Relaxed structures: P-3m1 MgCl2(0001) on P6322 CaTa4O11(11-20)

12 cells of MgCl2(0001) on 1 of CaTa4O11(11-20), with [1-210] along [1-100]; the film is strained by −0.9% and −2.0% in the plane and +2.3% along its normal. The learned potential PET-MAD placed the film on the substrate, for up to three pairs of terminations. DFT then relaxed up to 6 Å on each side of the interface, with the rest of the substrate held and the rest of the film rigid, and the same atoms of each slab alone.

The interface (12 Ca, 96 Cl, 48 Mg, 132 O and 48 Ta atoms), relaxed in r2SCAN+rVV10:
336
Lattice="10.7429 0 0 0 12.2757 0 0 0 56" pbc="T T F"
O 4.411 1.654 7.253
O 6.337 10.621 7.258
O 9.409 5.312 7.376
O 1.32 6.941 7.37
Ta 5.375 -0.001 7.806
O 6.992 0.91 8.175
O 3.749 11.377 8.186
Ca 7.361 3.242 8.419
O 6.97 5.642 8.39
O 3.769 6.638 8.399
Ca 3.389 9.039 8.43
Ta 3.685 3.005 8.477
O 2.285 4.222 8.501
O 8.464 8.045 8.491
Ta 7.066 9.264 8.476
O 5.163 4.028 8.785
O 5.585 8.247 8.791
Ta 8.939 5.995 8.899
Ta 1.804 6.277 8.896
O 9.233 0.004 9.101
O 1.512 12.274 9.103
Ta 5.373 6.138 9.349
O 0.001 6.135 9.69
O 5.378 12.271 9.746
O 8.783 4.226 9.797
O 1.95 8.054 9.789
O 3.383 1.999 9.963
O 7.375 10.27 9.958
Ta 7.479 0.179 10.197
Ta 3.265 12.1 10.197
Ta -0.001 -0.001 10.273
O 7.626 2.018 10.413
O 3.116 10.26 10.416
O 10.436 1.911 10.723
O 4.226 5.542 10.733
O 6.528 6.726 10.731
O 0.307 10.365 10.721
O 1.796 5.721 11.264
O 8.953 6.561 11.267
O 1.792 0.446 11.363
Ta 9.021 3.133 11.412
Ta 1.722 9.14 11.41
O 8.951 11.832 11.363
Ca 1.727 3.035 11.508
Ca 9.018 9.238 11.513
O 10.499 4.184 12.048
O 6.713 0.038 12.055
Ta 0.004 6.138 12.129
O 0.245 8.094 12.051
O 4.034 12.24 12.055
O 7.66 4.26 12.293
O 3.085 8.014 12.287
Ta 3.416 6.071 12.44
Ta 7.337 6.202 12.441
O 0 0 12.903
O 8.717 1.916 12.931
O 3.262 4.186 12.89
O 5.371 6.138 12.873
O 7.478 8.091 12.889
O 2.026 10.359 12.931
Ta 1.932 0 13.323
Ta 8.811 0 13.323
O 2.318 1.916 13.438
O 8.425 10.359 13.438
Ta 5.371 0 13.568
O 1.33 6.138 13.671
O 9.413 6.138 13.671
O 5.079 1.916 13.845
O 5.664 10.359 13.845
O 7.162 0.428 14.438
Ta 3.581 3.069 14.438
Ca 7.162 3.069 14.438
O 7.162 5.71 14.438
O 3.581 6.566 14.438
Ca 3.581 9.207 14.438
Ta 7.162 9.207 14.438
O 3.581 11.848 14.438
O 5.079 4.222 15.032
O 5.664 8.054 15.032
O 1.33 0 15.206
O 9.413 0 15.206
Ta 5.371 6.138 15.309
O 2.318 4.222 15.439
O 8.425 8.054 15.439
Ta 1.932 6.138 15.554
Ta 8.811 6.138 15.554
O 8.717 4.222 15.946
O 2.026 8.054 15.946
O 5.371 0 16.004
O 3.346 1.916 16.032
O 0 6.138 15.974
O 7.397 10.359 16.032
Ta 3.439 0 16.424
Ta 7.303 0 16.424
O 7.69 1.916 16.539
O 3.053 10.359 16.539
Ta 0 0 16.669
O 4.041 6.138 16.772
O 6.702 6.138 16.772
O 10.45 1.916 16.947
O 0.293 10.359 16.947
O 1.79 0.428 17.54
Ca 1.79 3.069 17.54
Ta 8.952 3.069 17.54
O 1.79 5.71 17.54
O 8.952 6.566 17.54
Ta 1.79 9.207 17.54
Ca 8.952 9.207 17.54
O 8.952 11.848 17.54
O 10.45 4.222 18.133
O 0.293 8.054 18.133
O 4.041 0 18.308
O 6.702 0 18.308
Ta 0 6.138 18.41
O 7.69 4.222 18.54
O 3.053 8.054 18.54
Ta 3.439 6.138 18.655
Ta 7.303 6.138 18.655
O 3.346 4.222 19.047
O 7.397 8.054 19.047
O 0 0 19.105
O 8.717 1.916 19.133
O 5.371 6.138 19.076
O 2.026 10.359 19.133
Ta 1.932 0 19.525
Ta 8.811 0 19.525
O 2.318 1.916 19.64
O 8.425 10.359 19.64
Ta 5.371 0 19.771
O 1.33 6.138 19.873
O 9.413 6.138 19.873
O 5.079 1.916 20.048
O 5.664 10.359 20.048
O 7.161 5.633 20.608
O 3.605 6.625 20.605
O 7.139 0.439 20.676
Ta 3.566 3.043 20.69
Ca 7.184 3.013 20.706
Ta 7.184 9.213 20.684
Ca 3.573 9.306 20.719
O 3.596 11.89 20.736
O 5.092 4.214 21.187
O 5.657 8.059 21.206
O 1.174 12.163 21.303
Ta 5.387 6.134 21.388
O 9.343 0.079 21.451
O 8.408 8.028 21.639
O 2.356 4.248 21.662
Ta 8.742 6.094 21.715
Ta 2.032 6.199 21.71
O 0.024 6.178 22.153
O 7.371 10.356 22.245
O 3.464 1.912 22.298
O 8.749 4.272 22.289
O 2.108 8.032 22.285
O 5.503 0.006 22.47
Ta 7.452 12.265 22.694
Ta 0.062 12.246 22.82
Ta 3.684 0.026 22.872
O 7.732 1.957 22.889
O 4.097 6.047 22.88
O 6.716 6.212 22.873
O 3.192 10.372 22.952
O 10.431 1.905 23.271
O 0.457 10.324 23.263
O 1.79 0.535 23.612
O 1.832 5.747 23.675
O 8.972 6.579 23.683
O 9.11 11.593 23.665
Ta 8.958 3.003 24.016
Ta 1.933 9.284 24.03
Ca 1.85 3.176 24.083
Ta 0.032 6.156 24.123
Ca 8.985 9.101 24.204
O 10.496 4.335 24.622
O 7.078 12.244 24.621
O 0.35 7.949 24.664
O 3.838 0.101 24.76
Ta 3.636 6.13 24.751
Ta 7.188 6.13 24.753
O 7.875 4.4 24.981
O 2.975 7.875 24.997
O 5.411 6.112 25.376
O 0.037 12.264 25.357
Ta 1.984 0.178 25.51
O 8.783 1.905 25.503
O 2.085 10.392 25.51
Ta 8.789 12.121 25.52
O 2.999 4.658 25.551
O 7.807 7.589 25.597
O 2.031 1.895 26
O 8.7 10.42 26.074
Cl 0.002 3.114 28.244
Cl 1.824 12.212 28.246
Cl 5.381 0.012 28.274
Cl 8.948 0.102 28.261
Cl 3.635 3.112 28.293
Cl 7.166 3.12 28.285
Cl 8.956 6.133 28.267
Cl 1.807 6.166 28.256
Cl 0.009 9.235 28.25
Cl 3.618 9.22 28.301
Cl 7.115 9.228 28.333
Cl 5.386 6.164 28.363
Mg 1.818 2.129 29.578
Mg 0.016 5.152 29.646
Mg 1.801 8.203 29.633
Mg 8.943 8.203 29.605
Mg 5.383 2.086 29.663
Mg 8.964 2.162 29.664
Mg 3.597 5.131 29.69
Mg 7.168 5.139 29.715
Mg 5.381 8.197 29.733
Mg 0.003 11.205 29.687
Mg 3.648 11.226 29.711
Mg 7.119 11.246 29.692
Cl 0.033 1.034 30.96
Cl 3.558 1.036 31.014
Cl 7.193 1.045 31.032
Cl 1.787 4.118 31.048
Cl -0.001 7.205 31.025
Cl 8.953 10.269 31.038
Cl 5.387 4.104 31.106
Cl 8.983 4.138 31.087
Cl 3.56 7.184 31.083
Cl 7.203 7.189 31.093
Cl 1.802 10.253 31.055
Cl 5.379 10.254 31.139
Cl 1.798 0.04 34.166
Cl 5.379 0.04 34.166
Cl 8.96 0.04 34.166
Cl 0.008 3.109 34.166
Cl 3.589 3.109 34.166
Cl 7.17 3.109 34.166
Cl 1.798 6.178 34.166
Cl 5.379 6.178 34.166
Cl 8.96 6.178 34.166
Cl 0.008 9.246 34.166
Cl 3.589 9.246 34.166
Cl 7.17 9.246 34.166
Mg 1.798 2.089 35.559
Mg 5.379 2.089 35.559
Mg 8.96 2.089 35.559
Mg 0.008 5.158 35.559
Mg 3.589 5.158 35.559
Mg 7.17 5.158 35.559
Mg 1.798 8.227 35.559
Mg 5.379 8.227 35.559
Mg 8.96 8.227 35.559
Mg 0.008 11.296 35.559
Mg 3.589 11.296 35.559
Mg 7.17 11.296 35.559
Cl 0.007 1.068 36.949
Cl 3.588 1.068 36.949
Cl 7.169 1.068 36.949
Cl 1.798 4.137 36.949
Cl 5.379 4.137 36.949
Cl 8.96 4.137 36.949
Cl 0.007 7.206 36.949
Cl 3.588 7.206 36.949
Cl 7.169 7.206 36.949
Cl 1.798 10.275 36.949
Cl 5.379 10.275 36.949
Cl 8.96 10.275 36.949
Cl 1.798 0.04 40.146
Cl 5.379 0.04 40.146
Cl 8.96 0.04 40.146
Cl 0.008 3.109 40.146
Cl 3.589 3.109 40.146
Cl 7.17 3.109 40.146
Cl 1.798 6.178 40.146
Cl 5.379 6.178 40.146
Cl 8.96 6.178 40.146
Cl 0.008 9.246 40.146
Cl 3.589 9.246 40.146
Cl 7.17 9.246 40.146
Mg 1.798 2.089 41.538
Mg 5.379 2.089 41.538
Mg 8.96 2.089 41.538
Mg 0.008 5.158 41.538
Mg 3.589 5.158 41.538
Mg 7.17 5.158 41.538
Mg 1.798 8.227 41.538
Mg 5.379 8.227 41.538
Mg 8.96 8.227 41.538
Mg 0.008 11.296 41.538
Mg 3.589 11.296 41.538
Mg 7.17 11.296 41.538
Cl 0.007 1.068 42.928
Cl 3.588 1.068 42.928
Cl 7.169 1.068 42.928
Cl 1.798 4.137 42.928
Cl 5.379 4.137 42.928
Cl 8.96 4.137 42.928
Cl 0.007 7.206 42.928
Cl 3.588 7.206 42.928
Cl 7.169 7.206 42.928
Cl 1.798 10.275 42.928
Cl 5.379 10.275 42.928
Cl 8.96 10.275 42.928
Cl 1.802 0.062 46.015
Cl 5.383 0.062 46.015
Cl 8.963 0.062 46.015
Cl 0.011 3.131 46.015
Cl 3.592 3.131 46.015
Cl 7.173 3.131 46.015
Cl 1.802 6.2 46.015
Cl 5.383 6.2 46.015
Cl 8.963 6.2 46.015
Cl 0.011 9.269 46.015
Cl 3.592 9.269 46.015
Cl 7.173 9.269 46.015
Mg 1.8 2.111 47.397
Mg 5.381 2.111 47.397
Mg 8.962 2.111 47.397
Mg 0.009 5.18 47.397
Mg 3.59 5.18 47.397
Mg 7.171 5.18 47.397
Mg 1.8 8.249 47.397
Mg 5.381 8.249 47.397
Mg 8.962 8.249 47.397
Mg 0.009 11.318 47.397
Mg 3.59 11.318 47.397
Mg 7.171 11.318 47.397
Cl 0.011 1.091 48.792
Cl 3.592 1.091 48.792
Cl 7.173 1.091 48.792
Cl 1.802 4.16 48.792
Cl 5.383 4.16 48.792
Cl 8.963 4.16 48.792
Cl 0.011 7.229 48.792
Cl 3.592 7.229 48.792
Cl 7.173 7.229 48.792
Cl 1.802 10.298 48.792
Cl 5.383 10.298 48.792
Cl 8.963 10.298 48.792

The strained slab of P-3m1 MgCl2(0001) alone (96 Cl and 48 Mg atoms), relaxed in r2SCAN+rVV10:
144
Lattice="10.7429 0 0 0 12.2757 0 0 0 33.6" pbc="T T F"
Cl 1.787 0.014 6.55
Cl 5.368 0.014 6.55
Cl 8.949 0.014 6.55
Cl 3.578 3.083 6.55
Cl 7.159 3.083 6.55
Cl 10.74 3.083 6.55
Cl 1.787 6.152 6.55
Cl 5.368 6.152 6.55
Cl 8.949 6.152 6.55
Cl 3.578 9.22 6.55
Cl 7.159 9.22 6.55
Cl 10.74 9.22 6.55
Mg 1.786 2.064 7.945
Mg 5.367 2.064 7.945
Mg 8.948 2.064 7.945
Mg 3.576 5.133 7.945
Mg 7.157 5.133 7.945
Mg 10.738 5.133 7.945
Mg 1.786 8.202 7.945
Mg 5.367 8.202 7.945
Mg 8.948 8.202 7.945
Mg 3.576 11.271 7.945
Mg 7.157 11.271 7.945
Mg 10.738 11.271 7.945
Cl 3.578 1.043 9.329
Cl 7.159 1.043 9.329
Cl 10.739 1.043 9.329
Cl 1.787 4.112 9.329
Cl 5.368 4.112 9.329
Cl 8.949 4.112 9.329
Cl 3.578 7.181 9.329
Cl 7.159 7.181 9.329
Cl 10.739 7.181 9.329
Cl 1.787 10.25 9.329
Cl 5.368 10.25 9.329
Cl 8.949 10.25 9.329
Cl 1.791 0.038 12.424
Cl 5.372 0.038 12.424
Cl 8.953 0.038 12.424
Cl 0 3.107 12.424
Cl 3.581 3.107 12.424
Cl 7.162 3.107 12.424
Cl 1.791 6.176 12.424
Cl 5.372 6.176 12.424
Cl 8.953 6.176 12.424
Cl 0 9.245 12.424
Cl 3.581 9.245 12.424
Cl 7.162 9.245 12.424
Mg 1.791 2.087 13.817
Mg 5.372 2.087 13.817
Mg 8.953 2.087 13.817
Mg 0 5.156 13.817
Mg 3.581 5.156 13.817
Mg 7.162 5.156 13.817
Mg 1.791 8.225 13.817
Mg 5.372 8.225 13.817
Mg 8.953 8.225 13.817
Mg 0 11.294 13.817
Mg 3.581 11.294 13.817
Mg 7.162 11.294 13.817
Cl 0 1.067 15.207
Cl 3.581 1.067 15.207
Cl 7.162 1.067 15.207
Cl 1.79 4.136 15.207
Cl 5.371 4.136 15.207
Cl 8.952 4.136 15.207
Cl 0 7.205 15.207
Cl 3.581 7.205 15.207
Cl 7.162 7.205 15.207
Cl 1.79 10.273 15.207
Cl 5.371 10.273 15.207
Cl 8.952 10.273 15.207
Cl 1.791 0.038 18.404
Cl 5.372 0.038 18.404
Cl 8.953 0.038 18.404
Cl 0 3.107 18.404
Cl 3.581 3.107 18.404
Cl 7.162 3.107 18.404
Cl 1.791 6.176 18.404
Cl 5.372 6.176 18.404
Cl 8.953 6.176 18.404
Cl 0 9.245 18.404
Cl 3.581 9.245 18.404
Cl 7.162 9.245 18.404
Mg 1.791 2.087 19.796
Mg 5.372 2.087 19.796
Mg 8.953 2.087 19.796
Mg 0 5.156 19.796
Mg 3.581 5.156 19.796
Mg 7.162 5.156 19.796
Mg 1.791 8.225 19.796
Mg 5.372 8.225 19.796
Mg 8.953 8.225 19.796
Mg 0 11.294 19.796
Mg 3.581 11.294 19.796
Mg 7.162 11.294 19.796
Cl 0 1.067 21.186
Cl 3.581 1.067 21.186
Cl 7.162 1.067 21.186
Cl 1.79 4.136 21.186
Cl 5.371 4.136 21.186
Cl 8.952 4.136 21.186
Cl 0 7.205 21.186
Cl 3.581 7.205 21.186
Cl 7.162 7.205 21.186
Cl 1.79 10.273 21.186
Cl 5.371 10.273 21.186
Cl 8.952 10.273 21.186
Cl 1.794 0.06 24.273
Cl 5.375 0.06 24.273
Cl 8.956 0.06 24.273
Cl 0.004 3.129 24.273
Cl 3.584 3.129 24.273
Cl 7.165 3.129 24.273
Cl 1.794 6.198 24.273
Cl 5.375 6.198 24.273
Cl 8.956 6.198 24.273
Cl 0.004 9.267 24.273
Cl 3.584 9.267 24.273
Cl 7.165 9.267 24.273
Mg 1.792 2.109 25.655
Mg 5.373 2.109 25.655
Mg 8.954 2.109 25.655
Mg 0.002 5.178 25.655
Mg 3.583 5.178 25.655
Mg 7.164 5.178 25.655
Mg 1.792 8.247 25.655
Mg 5.373 8.247 25.655
Mg 8.954 8.247 25.655
Mg 0.002 11.316 25.655
Mg 3.583 11.316 25.655
Mg 7.164 11.316 25.655
Cl 0.004 1.09 27.05
Cl 3.585 1.09 27.05
Cl 7.165 1.09 27.05
Cl 1.794 4.158 27.05
Cl 5.375 4.158 27.05
Cl 8.956 4.158 27.05
Cl 0.004 7.228 27.05
Cl 3.585 7.228 27.05
Cl 7.165 7.228 27.05
Cl 1.794 10.296 27.05
Cl 5.375 10.296 27.05
Cl 8.956 10.296 27.05

The interface (12 Ca, 96 Cl, 48 Mg, 132 O and 48 Ta atoms), relaxed in r2SCAN+rVV10:
336
Lattice="10.7429 0 0 0 12.2757 0 0 0 56" pbc="T T F"
O 5.37 0.006 7.296
O 3.036 1.627 7.388
O 7.697 10.645 7.393
O 7.832 1.821 7.859
O 2.901 10.46 7.85
Ta 3.602 0.031 7.993
Ta 7.137 12.245 7.995
O 10.485 1.807 8.115
O 0.252 10.463 8.114
O 4.649 6.042 8.486
O 6.097 6.24 8.486
Ta 10.742 12.272 8.624
Ca 1.851 3.229 8.854
O 1.816 5.648 8.918
O 8.926 6.63 8.918
Ca 8.885 9.044 8.856
O 1.81 0.277 9.068
Ta 8.912 2.917 9.074
Ta 1.831 9.356 9.07
O 8.928 11.999 9.072
O 10.365 4.225 9.226
O 0.378 8.052 9.229
O 7.659 4.176 9.697
O 3.086 8.096 9.69
O 4.067 0.08 9.836
Ta 0.002 6.137 9.805
O 6.657 12.199 9.829
Ta 3.465 6.107 10.024
Ta 7.286 6.167 10.024
O 3.392 4.188 10.491
O 7.35 8.088 10.492
O 8.831 1.957 10.639
O 1.916 10.316 10.636
O 0.001 12.274 10.608
O 5.372 6.136 10.782
Ta 2.008 0.11 11.072
O 2.268 1.956 11.059
O 8.469 10.322 11.063
Ta 8.736 12.165 11.075
O 9.465 6.08 11.29
O 1.272 6.192 11.294
Ta 5.371 0 11.357
O 5.07 1.913 11.532
O 5.671 10.361 11.534
O 7.213 5.664 12.039
O 3.528 6.615 12.037
O 7.167 0.5 12.091
Ta 3.614 3.138 12.127
Ta 7.125 9.136 12.127
O 3.574 11.776 12.093
Ca 7.158 3.138 12.199
Ca 3.582 9.139 12.2
O 1.324 0.019 12.841
O 5.093 4.186 12.77
O 5.646 8.091 12.771
O 9.418 12.26 12.843
Ta 5.371 6.138 12.958
O 2.318 4.222 13.088
O 8.425 8.054 13.088
Ta 1.932 6.138 13.203
Ta 8.811 6.138 13.203
O 8.717 4.222 13.595
O 0 6.138 13.623
O 2.026 8.054 13.595
O 5.371 0 13.653
O 3.346 1.916 13.681
O 7.397 10.359 13.681
Ta 3.439 0 14.073
Ta 7.303 0 14.073
O 7.69 1.916 14.188
O 3.053 10.359 14.188
Ta 0 0 14.319
O 4.041 6.138 14.421
O 6.702 6.138 14.421
O 10.45 1.916 14.596
O 0.293 10.359 14.596
O 1.79 0.428 15.189
Ca 1.79 3.069 15.189
Ta 8.952 3.069 15.189
O 1.79 5.71 15.189
O 8.952 6.566 15.189
Ta 1.79 9.207 15.189
Ca 8.952 9.207 15.189
O 8.952 11.848 15.189
O 10.45 4.222 15.782
O 0.293 8.054 15.782
O 4.041 0 15.957
O 6.702 0 15.957
Ta 0 6.138 16.059
O 7.69 4.222 16.189
O 3.053 8.054 16.189
Ta 3.439 6.138 16.304
Ta 7.303 6.138 16.304
O 3.346 4.222 16.697
O 5.371 6.138 16.725
O 7.397 8.054 16.697
O 0 0 16.754
O 8.717 1.916 16.782
O 2.026 10.359 16.782
Ta 1.932 0 17.175
Ta 8.811 0 17.175
O 2.318 1.916 17.29
O 8.425 10.359 17.29
Ta 5.371 0 17.42
O 1.33 6.138 17.522
O 9.413 6.138 17.522
O 5.079 1.916 17.697
O 5.664 10.359 17.697
O 7.162 0.428 18.29
Ta 3.581 3.069 18.29
Ca 7.162 3.069 18.29
O 7.162 5.71 18.29
O 3.581 6.566 18.29
Ca 3.581 9.207 18.29
Ta 7.162 9.207 18.29
O 3.581 11.848 18.29
O 5.079 4.222 18.883
O 5.664 8.054 18.883
O 1.33 0 19.058
O 9.413 0 19.058
Ta 5.371 6.138 19.16
O 2.318 4.222 19.291
O 8.425 8.054 19.291
Ta 1.932 6.138 19.406
Ta 8.811 6.138 19.406
O 8.717 4.222 19.798
O 0 6.138 19.826
O 2.026 8.054 19.798
O 5.371 0 19.855
O 3.346 1.916 19.884
O 7.397 10.359 19.884
Ta 3.439 0 20.276
Ta 7.303 0 20.276
O 7.646 1.95 20.375
O 3.096 10.326 20.375
Ta 0 0 20.647
O 4.05 6.118 20.623
O 6.694 6.158 20.623
O 10.428 1.949 20.74
O 0.315 10.326 20.74
Ca 1.757 2.911 21.32
Ca 8.985 9.364 21.319
O 1.801 0.471 21.419
Ta 8.945 2.993 21.385
O 1.794 5.657 21.359
O 8.949 6.62 21.359
Ta 1.798 9.283 21.386
O 8.942 11.805 21.42
O 10.426 4.233 21.946
O 0.317 8.042 21.948
O 4.12 0.116 22.078
Ta 0 6.138 22.136
O 6.622 12.158 22.078
O 7.642 4.248 22.401
Ta 7.381 6.084 22.433
Ta 3.362 6.192 22.433
O 3.1 8.028 22.4
O 3.347 4.112 22.829
O 7.398 8.164 22.83
O 0 -0.001 22.894
O 5.371 6.139 22.914
O 8.682 1.969 22.972
O 2.061 10.306 22.973
O 1.329 6.135 23.623
O 9.415 6.137 23.624
Ta 5.372 12.274 23.588
Ta 8.897 0.141 23.782
Ta 1.846 12.135 23.782
O 2.229 1.867 24.036
O 8.514 10.409 24.041
O 4.96 1.947 24.111
O 5.783 10.328 24.113
Ta 3.509 3.183 24.425
O 7.168 5.925 24.408
O 3.574 6.354 24.409
Ta 7.236 9.092 24.428
O 7.014 0.507 24.527
O 3.73 11.768 24.527
Ca 7.189 2.866 24.647
Ca 3.55 9.411 24.653
Ta 5.371 6.138 24.942
O 9.547 0.725 25.274
O 5.136 4.275 25.315
O 5.607 8.001 25.32
O 1.198 11.551 25.275
Ta 8.94 6.101 25.488
Ta 1.802 6.169 25.486
O 2.485 4.325 25.65
O 8.262 7.947 25.649
O 8.429 4.425 25.922
O 2.302 7.849 25.921
O 0 6.129 26.023
Cl 5.364 6.159 28.146
Cl 5.372 0.043 28.242
Cl 8.923 0.026 28.232
Cl 1.812 0.055 28.23
Cl 10.737 3.128 28.247
Cl 10.732 9.215 28.196
Cl 3.612 9.284 28.228
Cl 3.609 3.079 28.298
Cl 7.113 3.077 28.284
Cl 1.837 6.093 28.332
Cl 8.902 6.202 28.334
Cl 7.155 9.277 28.253
Mg 0.002 11.299 29.538
Mg 1.774 2.058 29.624
Mg 8.958 2.053 29.598
Mg 1.787 8.267 29.573
Mg 5.375 8.267 29.609
Mg 3.572 11.32 29.63
Mg 7.167 11.315 29.645
Mg 5.367 2.041 29.689
Mg 3.607 5.094 29.703
Mg 7.133 5.114 29.663
Mg 10.736 5.086 29.708
Mg 8.961 8.29 29.654
Cl 10.733 1.047 31.008
Cl 8.927 4.11 31.041
Cl 0.017 7.192 30.996
Cl 3.596 7.207 30.97
Cl 7.131 7.201 30.994
Cl 1.776 10.268 30.991
Cl 5.367 10.285 31.031
Cl 8.972 10.289 31.03
Cl 3.571 1.057 31.063
Cl 7.17 1.063 31.057
Cl 1.797 4.099 31.071
Cl 5.379 4.138 31.069
Cl 1.789 0.051 34.134
Cl 5.37 0.051 34.134
Cl 8.951 0.051 34.134
Cl 3.58 3.12 34.134
Cl 7.16 3.12 34.134
Cl 10.741 3.12 34.134
Cl 1.789 6.189 34.134
Cl 5.37 6.189 34.134
Cl 8.951 6.189 34.134
Cl 3.58 9.258 34.134
Cl 7.16 9.258 34.134
Cl 10.741 9.258 34.134
Mg 1.789 2.1 35.526
Mg 5.37 2.1 35.526
Mg 8.951 2.1 35.526
Mg 3.58 5.169 35.526
Mg 7.161 5.169 35.526
Mg 10.742 5.169 35.526
Mg 1.789 8.238 35.526
Mg 5.37 8.238 35.526
Mg 8.951 8.238 35.526
Mg 3.58 11.307 35.526
Mg 7.161 11.307 35.526
Mg 10.742 11.307 35.526
Cl 3.579 1.08 36.916
Cl 7.16 1.08 36.916
Cl 10.741 1.08 36.916
Cl 1.789 4.149 36.916
Cl 5.37 4.149 36.916
Cl 8.95 4.149 36.916
Cl 3.579 7.217 36.916
Cl 7.16 7.217 36.916
Cl 10.741 7.217 36.916
Cl 1.789 10.286 36.916
Cl 5.37 10.286 36.916
Cl 8.95 10.286 36.916
Cl 1.789 0.051 40.113
Cl 5.37 0.051 40.113
Cl 8.951 0.051 40.113
Cl 3.58 3.12 40.113
Cl 7.16 3.12 40.113
Cl 10.741 3.12 40.113
Cl 1.789 6.189 40.113
Cl 5.37 6.189 40.113
Cl 8.951 6.189 40.113
Cl 3.58 9.258 40.113
Cl 7.16 9.258 40.113
Cl 10.741 9.258 40.113
Mg 1.789 2.1 41.506
Mg 5.37 2.1 41.506
Mg 8.951 2.1 41.506
Mg 3.58 5.169 41.506
Mg 7.161 5.169 41.506
Mg 10.742 5.169 41.506
Mg 1.789 8.238 41.506
Mg 5.37 8.238 41.506
Mg 8.951 8.238 41.506
Mg 3.58 11.307 41.506
Mg 7.161 11.307 41.506
Mg 10.742 11.307 41.506
Cl 3.579 1.08 42.895
Cl 7.16 1.08 42.895
Cl 10.741 1.08 42.895
Cl 1.789 4.149 42.895
Cl 5.37 4.149 42.895
Cl 8.95 4.149 42.895
Cl 3.579 7.217 42.895
Cl 7.16 7.217 42.895
Cl 10.741 7.217 42.895
Cl 1.789 10.286 42.895
Cl 5.37 10.286 42.895
Cl 8.95 10.286 42.895
Cl 1.792 0.073 45.983
Cl 5.373 0.073 45.983
Cl 8.954 0.073 45.983
Cl 0.002 3.142 45.983
Cl 3.583 3.142 45.983
Cl 7.164 3.142 45.983
Cl 1.792 6.211 45.983
Cl 5.373 6.211 45.983
Cl 8.954 6.211 45.983
Cl 0.002 9.28 45.983
Cl 3.583 9.28 45.983
Cl 7.164 9.28 45.983
Mg 1.791 2.122 47.364
Mg 5.372 2.122 47.364
Mg 8.953 2.122 47.364
Mg 0 5.191 47.364
Mg 3.581 5.191 47.364
Mg 7.162 5.191 47.364
Mg 1.791 8.26 47.364
Mg 5.372 8.26 47.364
Mg 8.953 8.26 47.364
Mg 0 11.329 47.364
Mg 3.581 11.329 47.364
Mg 7.162 11.329 47.364
Cl 0.002 1.103 48.76
Cl 3.583 1.103 48.76
Cl 7.164 1.103 48.76
Cl 1.792 4.171 48.76
Cl 5.373 4.171 48.76
Cl 8.954 4.171 48.76
Cl 0.002 7.24 48.76
Cl 3.583 7.24 48.76
Cl 7.164 7.24 48.76
Cl 1.792 10.309 48.76
Cl 5.373 10.309 48.76
Cl 8.954 10.309 48.76
